Relaxed crystal structures

Fe3Al4 (I4/mmm), relaxed in r2SCAN:
{"group": "I4/mmm", "cell": {"a": 3.006, "c": 19.705}, "sites": [["Fe", "2a", 0, 0, 0], ["Fe", "4e", 0, 0, 0.2826], ["Al", "4e", 0, 0, 0.1501], ["Al", "4e", 0, 0, 0.4345]]}
